Relaxed structures: amorphous Co67Hf19Ni14

A learned potential made each cell by melting and quenching, and DFT then relaxed it at 0 K.

A cell of the glass, with its volume free (Co66Hf19Ni14), relaxed in r2SCAN:
99
Lattice="10.7844 0 0 0 10.7844 0 0 0 10.7844" pbc="T T T"
Co 6.796 0.924 0.159
Co 0.238 10.092 0.437
Co 1.357 1.472 0.493
Co 9.342 5.632 0.454
Co 10.05 7.862 0.529
Hf 9.394 1.276 0.882
Ni 2.537 10.066 0.88
Hf 3.309 7.403 1.165
Co 7.761 7.464 1.21
Hf 5.718 9.317 1.366
Co 4.988 3.797 1.539
Ni 7.019 2.719 1.576
Ni 9.206 3.701 1.609
Ni 2.81 4.887 1.727
Ni 5.583 6.525 1.892
Ni 1.007 8.32 1.931
Hf 0.484 5.578 2.059
Co 5.111 1.162 2.318
Co 7.313 0.315 2.381
Hf 2.75 2.4 2.497
Hf 9.287 9.554 2.545
Co 0.711 0.351 2.633
Hf 7.394 5.127 2.892
Co 9.357 7.015 2.923
Co 0.065 2.566 2.961
Hf 2.972 9.744 3.229
Ni 2.265 6.772 3.537
Co 7.119 8.108 3.493
Co 5.583 2.936 3.698
Co 4.668 7.889 3.813
Co 5.667 10.213 3.838
Hf 8.324 2.163 3.86
Hf 4.145 5.081 3.863
Co 9.643 4.513 4.018
Co 1.473 4.201 4.088
Co 0.522 8.811 4.077
Co 3.832 1.008 4.46
Co 10.202 0.288 4.83
Co 1.45 1.783 4.839
Co 7.74 10.454 4.786
Co 6.06 6.42 4.864
Co 9.204 8.548 5.01
Co 8.347 6.406 5.072
Hf 0.214 6.389 5.213
Co 7.132 4.08 5.282
Co 3.318 3.039 5.499
Co 2.36 8.063 5.457
Co 1.777 10.413 5.457
Co 10.355 2.875 5.567
Hf 4.39 9.702 5.906
Co 6.952 8.425 5.959
Hf 5.726 1.823 6.05
Co 2.315 5.104 6.073
Co 5.043 4.375 6.292
Ni 8.328 1.564 6.466
Co 8.993 4.586 6.467
Co 0.345 8.962 6.453
Hf 4.081 6.747 6.649
Co 8.977 9.998 6.801
Co 2.846 1.109 6.859
Co 0.176 0.782 7.052
Co 1.386 3.073 7.081
Co 9.397 7.289 7.215
Co 6.672 10.503 7.156
Hf 6.997 6.253 7.527
Co 0.285 5.024 7.56
Co 1.464 7.068 7.719
Co 2.625 9.066 7.809
Co 7.027 3.606 7.882
Co 9.644 2.807 7.963
Ni 5.279 8.528 7.97
Co 4.161 2.887 8.095
Co 4.382 0.165 8.216
Co 2.674 4.767 8.443
Co 7.633 8.81 8.382
Ni 5.091 5.082 8.603
Co 6.345 1.524 8.662
Co 9.015 4.996 8.784
Co 8.422 0.435 8.881
Co 2.052 2.038 8.948
Hf 10.346 9.23 8.915
Co 3.607 7.071 9.17
Co 10.608 1.202 9.377
Ni 10.696 6.556 9.422
Co 1.898 10.614 9.356
Co 6.133 10.06 9.575
Ni 8.412 7.157 9.662
Co 8.225 2.796 9.907
Co 3.926 9.244 9.887
Co 5.558 3.148 10.102
Hf 0.279 3.748 10.118
Co 5.872 7.499 10.153
Co 1.621 8.259 10.156
Co 1.896 5.827 10.384
Ni 3.02 3.464 10.614
Hf 6.959 5.113 10.612
Hf 4.106 1.093 10.658
Ni 4.322 5.403 10.729
Co 8.218 9.478 10.761

A cell of the glass, with its volume free (Co68Hf19Ni14), relaxed in r2SCAN:
101
Lattice="10.8657 0 0 0 10.8657 0 0 0 10.8657" pbc="T T T"
Co 3.341 0.678 0.041
Hf 8.07 0.676 0.036
Ni 5.214 4.35 0.24
Hf 7.224 6.005 0.205
Co 2.392 7.516 0.266
Co 7.99 8.836 0.311
Co 5.517 1.841 0.537
Co 1.634 9.79 0.515
Co 0.71 3.882 0.631
Co 4.057 9.306 0.718
Ni 7.36 3.418 1.068
Co 9.657 5.397 1.128
Hf 0.234 1.18 1.189
Hf 10.634 7.923 1.401
Co 6.07 8.098 1.371
Ni 6.283 10.409 1.387
Hf 3.033 3.102 1.529
Ni 1.485 5.818 1.893
Hf 4.295 6.278 1.898
Co 2.706 0.107 2.249
Co 8.972 10.13 2.153
Co 2.446 8.513 2.341
Co 5.376 3.35 2.406
Co 9.472 3.261 2.397
Ni 8.144 7.29 2.37
Co 4.786 0.879 2.63
Ni 0.558 9.983 2.803
Hf 7.346 1.517 2.872
Co 0.854 3.347 3.004
Co 4.641 9.243 2.996
Hf 7.483 4.912 3.218
Co 10.202 6.043 3.323
Co 9.82 1.067 3.54
Co 1.48 1.275 3.794
Co 4.695 4.813 3.943
Ni 5.92 7.019 3.902
Ni 9.707 8.475 3.85
Hf 7.104 9.288 3.89
Co 1.088 7.744 3.995
Co 3.569 2.41 4.091
Co 3.472 7.396 4.077
Hf 2.067 5.279 4.358
Co 2.728 9.929 4.436
Co 10.305 4.198 4.635
Co 5.875 2.675 4.702
Co 8.315 3.022 4.809
Ni 8.367 6.799 4.812
Co 5.097 0.254 4.852
Hf 0.173 10.179 5.27
Co 4.735 8.806 5.369
Co 10.56 1.975 5.543
Co 1.774 3.076 5.545
Co 6.396 4.991 5.591
Co 10.661 6.691 5.712
Hf 8.005 0.707 5.86
Co 4.362 6.286 5.866
Co 2.545 0.92 5.985
Ni 4.183 3.882 6.011
Co 8.798 8.95 6.016
Co 8.79 4.916 6.295
Hf 6.624 7.418 6.506
Hf 2.279 7.909 6.516
Co 7.017 3.196 6.842
Co 0.222 4.283 6.814
Ni 2.414 5.292 6.906
Ni 6.277 9.977 6.89
Co 3.86 10.136 7.019
Hf 5.113 1.617 7.181
Co 9.247 2.705 7.427
Ni 9.977 0.161 7.468
Co 8.992 6.915 7.525
Co 10.64 8.593 7.543
Co 1.506 10.194 7.479
Co 0.832 1.824 7.64
Co 2.829 2.962 7.654
Ni 4.636 8.033 7.937
Co 7.246 5.282 8.034
Co 0.385 6.258 8.096
Co 7.537 0.97 8.342
Hf 4.731 5.174 8.392
Hf 8.31 9.438 8.522
Co 3.025 0.833 8.579
Co 2.686 6.818 8.911
Co 10.732 3.718 9.041
Co 1.954 4.496 9.027
Co 6.825 7.387 9.098
Co 3.008 9.317 9.296
Co 9.924 1.507 9.442
Hf 6.981 3.139 9.406
Co 9.12 5.249 9.356
Co 0.968 0.121 9.538
Co 0.856 8.372 9.519
Hf 5.474 10.277 9.547
Co 4.086 2.705 9.711
Co 9.526 7.45 9.838
Co 1.667 2.34 9.959
Co 4.702 7.384 10.288
Co 0.568 5.988 10.403
Co 10.051 9.86 10.494
Co 9.404 3.275 10.845
Co 2.966 5.239 10.813

A cell of the glass, with its volume free (Co66Hf19Ni14), relaxed in r2SCAN:
99
Lattice="10.7998 0 0 0 10.7998 0 0 0 10.7998" pbc="T T T"
Co 2.849 6.448 0.006
Hf 10.377 6.605 0.156
Hf 5.392 7.544 0.386
Co 0.182 2.168 0.582
Co 6.921 3.268 0.701
Co 9.488 9.026 0.74
Hf 2.535 0.042 0.799
Co 8.714 0.66 0.855
Hf 3.962 4.288 0.992
Co 5.073 10.28 0.98
Co 7.206 9.49 1.15
Co 4.644 1.83 1.152
Co 2.848 8.299 1.284
Co 7.947 7.232 1.593
Co 10.64 4.286 1.667
Co 0.032 0.107 1.865
Co 8.476 4.814 1.956
Co 6.182 5.4 1.983
Co 0.703 8.589 1.955
Co 6.845 1.026 2.222
Hf 1.694 5.924 2.463
Ni 4.174 6.629 2.603
Hf 9.253 2.307 2.705
Hf 1.765 2.469 2.674
Co 4.351 9.1 2.714
Co 9.82 7.046 2.866
Co 8.766 10.151 2.885
Co 6.369 7.779 3.147
Co 4.16 0.982 3.168
Co 1.984 10.413 3.247
Co 3.833 4.202 3.399
Hf 6.267 3.138 3.484
Ni 6.226 10.183 3.636
Co 10.221 4.928 3.799
Co 2.437 8.151 3.836
Co 7.813 5.989 3.897
Co 10.567 8.929 4.043
Co 10.775 0.454 4.208
Co 5.541 5.641 4.393
Ni 1.643 4.261 4.599
Co 8.092 8.755 4.576
Ni 8.534 3.674 4.849
Co 3.226 6.054 4.783
Co 3.812 10.093 4.768
Co 0.817 6.786 4.868
Co 4.725 7.967 4.868
Ni 10.723 2.661 4.964
Co 2.488 1.383 5.09
Hf 8.163 0.743 5.281
Ni 5.248 1.212 5.306
Co 9.271 6.924 5.459
Co 1.549 9.7 5.475
Hf 3.99 3.468 5.84
Co 6.734 7.298 5.805
Ni 6.066 9.877 5.933
Co 10.515 4.927 6.111
Ni 6.686 2.969 6.153
Co 10.142 9.271 6.313
Co 7.373 5.167 6.405
Co 4.795 6.056 6.62
Co 1.96 5.532 6.686
Co 1.406 3.279 6.828
Hf 2.798 7.847 6.778
Hf 0.597 0.829 6.861
Co 0.17 7.189 7.138
Hf 3.768 10.618 7.238
Hf 9.259 2.992 7.371
Ni 5.191 8.371 7.518
Hf 7.829 8.949 7.5
Co 8.986 0.45 7.701
Co 5.429 4.231 7.828
Hf 6.473 1.265 8.005
Co 3.22 2.128 8.034
Co 1.177 9.308 8.042
Hf 8.971 6.026 8.248
Co 6.515 6.495 8.389
Co 0.389 4.876 8.503
Hf 2.99 4.468 8.816
Co 4.226 6.656 8.893
Ni 0.681 2.507 9.047
Co 7.329 3.865 9.016
Co 1.509 6.944 9.001
Co 9.994 8.466 8.975
Ni 2.069 0.368 9.129
Ni 3.359 8.894 9.427
Co 5.828 9.594 9.463
Co 4.38 0.612 9.73
Ni 5.063 2.847 9.743
Hf 10.511 0.089 9.828
Co 8.67 2.009 9.768
Co 8.039 10.236 9.752
Ni 7.874 7.859 10.021
Co 5.526 5.156 10.111
Co 9.608 4.068 10.215
Co 2.674 2.368 10.478
Co 1.167 8.815 10.476
Co 6.553 1.034 10.68
Co 7.689 5.566 10.696
Co 1.312 4.366 10.785

A cell of the glass, with its volume free (Co68Hf19Ni14), relaxed in r2SCAN:
101
Lattice="10.8408 0 0 0 10.8408 0 0 0 10.8408" pbc="T T T"
Hf 3.55 0.306 0.023
Co 2.044 6.351 0.008
Co 1.198 1.775 0.065
Ni 2.855 8.648 0.133
Ni 1.529 4.154 0.195
Co 6.282 0.067 0.412
Co 3.95 5.017 0.439
Hf 0.436 10.154 0.375
Co 7.529 8.53 0.528
Co 5.227 2.406 0.665
Co 9.725 7.911 0.866
Co 6.382 4.331 1.083
Co 8.371 5.954 1.086
Ni 9.735 1.324 1.361
Co 10.725 5.783 1.383
Ni 6.087 6.704 1.367
Co 8.644 3.676 1.576
Co 3.812 7.133 1.586
Hf 3.144 2.874 1.84
Co 1.307 7.828 1.773
Co 8.475 10.128 1.831
Ni 1.674 0.674 2.179
Ni 2.052 5.329 2.271
Hf 5.671 9.238 2.342
Co 2.922 9.488 2.315
Hf 6.994 1.493 2.434
Co 4.386 0.58 2.49
Hf 0.329 3.204 2.546
Co 4.533 5.112 2.744
Co 10.359 9.32 2.787
Hf 8.211 7.582 3.216
Ni 9.511 5.078 3.375
Ni 5.11 2.842 3.545
Ni 9.074 2.316 3.62
Hf 7.048 4.597 3.576
Co 0.07 7.042 3.585
Co 5.509 7.003 3.749
Co 10.755 0.546 3.807
Co 8.094 10.507 4.005
Hf 2.766 6.905 4.051
Co 1.414 9.276 4.116
Ni 2.754 3.83 4.193
Ni 4.101 9.253 4.401
Co 5.613 0.373 4.507
Hf 2.69 0.844 4.556
Co 0.739 4.948 4.731
Co 7.17 1.924 5.102
Co 0.629 2.481 5.142
Co 6.524 8.773 5.064
Co 4.667 5.015 5.168
Ni 9.348 6.369 5.418
Hf 9.896 9.131 5.46
Co 9.395 0.98 5.638
Co 4.344 2.507 5.663
Co 6.937 6.434 5.688
Hf 9.169 3.713 5.782
Co 0.818 7.095 5.906
Co 4.635 7.329 5.912
Co 6.454 3.88 6.028
Co 0.819 0.09 6.274
Co 7.451 10.523 6.272
Hf 2.604 8.93 6.513
Ni 4.931 10.156 6.507
Co 2.281 3.442 6.561
Co 2.866 5.783 6.573
Co 5.876 1.471 7.071
Co 0.338 4.899 7.125
Co 8.04 8.099 7.143
Co 10.779 2.005 7.291
Co 8.292 5.436 7.53
Co 5.581 5.658 7.504
Co 8.179 1.648 7.628
Co 10.002 7.076 7.631
Co 5.823 8.178 7.552
Hf 3.125 1.146 7.681
Co 4.382 3.656 7.702
Co 0.289 9.014 7.841
Co 9.533 10.599 7.851
Co 6.92 3.535 8.179
Co 1.558 6.934 8.194
Co 9.398 3.492 8.509
Co 1.016 0.393 8.793
Co 2.521 4.809 8.812
Co 4.379 9.802 8.81
Hf 6.941 10.165 8.815
Co 1.059 3.061 8.926
Co 2.186 9.358 8.983
Hf 3.979 7.007 9.148
Co 5.278 1.626 9.25
Co 9.215 8.507 9.383
Hf 7.145 6.81 9.493
Co 9.955 1.339 9.579
Hf 10.429 5.601 9.635
Co 5.421 4.267 9.723
Co 3.309 2.86 9.928
Co 7.991 4.55 10.084
Co 0.592 7.917 10.086
Hf 7.614 2.109 10.371
Co 8.781 10.469 10.477
Ni 5.328 8.573 10.634
Co 10.2 3.308 10.773
